Relaxed structures: R3m NiS(10-11) on R-3m Bi(01-12)

3 cells of NiS(10-11) on 4 of Bi(01-12), with [1-210] along [01-1-1]; the film is strained by +3.1% and +1.2% in the plane and −1.8% along its normal. The learned potential PET-MAD placed the film on the substrate, for up to three pairs of terminations. DFT then relaxed up to 6 Å on each side of the interface, with the rest of the substrate held and the rest of the film rigid, and the same atoms of each slab alone.

The interface (32 Bi, 36 Ni and 36 S atoms), relaxed in r2SCAN+rVV10:
104
Lattice="0 9.5832 0 -9.0474 -4.7916 0 0 0 35.84" pbc="T T F"
Bi -4.533 -1.764 6.926
Bi -4.533 3.027 6.926
Bi -0.009 3.027 6.926
Bi -0.009 7.819 6.926
Bi -6.794 0.256 6.989
Bi -2.271 0.256 6.989
Bi -6.794 5.047 6.989
Bi -2.271 5.047 6.989
Bi -4.531 -2.182 10.003
Bi -6.793 0.551 10.04
Bi -2.27 0.551 10.04
Bi -4.531 2.61 10.003
Bi -0.007 2.61 10.003
Bi -6.793 5.342 10.04
Bi -2.27 5.342 10.04
Bi -0.007 7.401 10.003
Bi -9.01 -1.746 13.127
Bi -2.227 0.077 13.226
Bi -4.488 2.98 13.342
Bi -4.522 -1.932 13.378
Bi -6.665 0.193 13.437
Bi -6.752 4.965 13.409
Bi -2.177 5.035 13.44
Bi -9.021 2.871 13.455
Bi -0.091 2.685 16.197
Bi -2.117 0.383 16.264
Bi -4.205 2.523 16.509
Bi -6.979 5.288 16.562
Bi -6.526 0.497 16.691
Bi -4.617 -2.329 16.813
Bi -8.84 2.558 16.773
Bi -2.218 5.266 16.927
S -8.713 -1.128 18.679
S -2.639 -0.87 18.713
S -5.746 3.858 18.683
Ni -3.581 3.823 19.015
Ni -6.566 -0.941 19.052
Ni -0.507 8.532 19.158
Ni -4.177 -2.167 19.618
Ni -1.193 4.991 19.581
Ni -7.187 2.574 19.735
Ni -4.135 0.291 19.809
Ni -1.149 2.548 19.84
Ni -7.193 5.065 19.796
S -6.208 -2.64 20.341
S -3.223 2.174 20.345
S -3.194 5.518 20.331
S -6.194 0.716 20.369
S -0.204 0.68 20.355
S -0.156 6.832 20.388
S -3.668 -1.033 21.528
S -6.68 3.79 21.543
S -0.649 3.88 21.525
Ni -7.321 -0.956 21.712
Ni -4.313 3.806 21.719
Ni -1.291 8.583 21.726
Ni -5.303 -2.248 22.529
Ni -5.29 0.284 22.519
Ni -8.316 2.524 22.541
Ni -2.272 2.558 22.514
Ni -8.306 5.067 22.526
Ni -2.293 5.085 22.529
S -7.394 -2.588 23.253
S -7.363 0.633 23.285
S -1.348 0.63 23.257
S -4.35 2.193 23.27
S -4.374 5.424 23.262
S -1.355 6.985 23.281
S -4.784 -0.98 24.309
S -7.8 3.812 24.309
S -1.768 3.812 24.309
Ni -8.5 -0.98 24.524
Ni -2.469 -0.98 24.524
Ni -5.484 3.811 24.524
Ni -6.469 -2.232 25.432
Ni -6.469 0.269 25.435
Ni -0.438 0.269 25.435
Ni -3.453 2.559 25.432
Ni -3.453 5.061 25.435
Ni -0.437 7.351 25.432
S -8.622 -2.538 26.095
S -8.621 0.578 26.094
S -2.589 0.579 26.094
S -5.606 2.254 26.095
S -5.605 5.37 26.094
S -2.59 7.046 26.095
S -5.879 -0.983 27.285
S -8.894 3.808 27.285
S -2.863 3.808 27.285
Ni -3.509 -0.981 27.571
Ni -6.524 3.811 27.571
Ni -0.493 3.811 27.571
Ni -7.466 -2.407 28.011
Ni -7.466 0.441 28.011
Ni -1.435 0.441 28.011
Ni -4.45 2.384 28.011
Ni -4.45 5.232 28.011
Ni -1.434 7.176 28.011
S -3.334 0.779 28.965
S -6.351 2.05 28.964
S -0.32 2.05 28.964
S -6.35 5.57 28.965
S -0.318 5.57 28.965
S -3.335 6.842 28.964

The strained slab of R3m NiS(10-11) alone (36 Ni and 36 S atoms), relaxed in r2SCAN+rVV10:
72
Lattice="0 9.5832 0 -9.0474 -4.7916 0 0 0 24" pbc="T T F"
S -4.448 -0.993 6.62
S -7.464 3.799 6.62
S -1.433 3.799 6.62
Ni -8.786 -0.994 7.875
Ni -2.754 -0.994 7.875
Ni -5.77 3.797 7.874
S -7.257 -2.526 8.242
S -4.242 2.265 8.242
S -1.226 7.057 8.242
Ni -5.059 -2.23 8.316
Ni -5.059 0.246 8.32
S -7.258 0.542 8.259
S -1.226 0.542 8.259
Ni -8.075 2.562 8.316
Ni -2.043 2.562 8.316
Ni -8.074 5.038 8.32
Ni -2.043 5.038 8.32
S -4.242 5.333 8.259
S -3.944 -0.987 9.796
S -6.96 3.805 9.796
S -0.929 3.805 9.796
Ni -7.513 -0.989 9.947
Ni -4.497 3.803 9.947
Ni -1.481 8.594 9.947
Ni -5.331 -2.24 10.97
Ni -5.327 0.265 10.967
Ni -8.346 2.551 10.97
Ni -2.315 2.551 10.97
Ni -8.343 5.056 10.967
Ni -2.312 5.056 10.967
S -7.455 -2.573 11.524
S -7.453 0.599 11.527
S -1.422 0.599 11.527
S -4.439 2.219 11.524
S -4.437 5.391 11.527
S -1.423 7.01 11.524
S -4.743 -0.988 12.678
S -7.758 3.803 12.678
S -1.727 3.803 12.678
Ni -8.459 -0.989 12.893
Ni -2.427 -0.989 12.893
Ni -5.443 3.803 12.893
Ni -6.428 -2.241 13.802
Ni -6.428 0.261 13.805
Ni -0.396 0.261 13.805
Ni -3.412 2.551 13.802
Ni -3.412 5.052 13.805
Ni -0.396 7.342 13.802
S -8.581 -2.546 14.464
S -8.58 0.57 14.464
S -2.548 0.57 14.464
S -5.565 2.245 14.464
S -5.564 5.362 14.464
S -2.549 7.037 14.464
S -5.837 -0.992 15.655
S -8.853 3.8 15.655
S -2.821 3.8 15.655
Ni -3.467 -0.989 15.94
Ni -6.483 3.802 15.94
Ni -0.452 3.802 15.94
Ni -7.425 -2.416 16.381
Ni -7.425 0.432 16.38
Ni -1.393 0.432 16.38
Ni -4.409 2.376 16.381
Ni -4.409 5.224 16.38
Ni -1.393 7.167 16.381
S -3.293 0.77 17.335
S -6.31 2.042 17.333
S -0.278 2.042 17.333
S -6.308 5.562 17.335
S -0.277 5.562 17.335
S -3.294 6.833 17.333
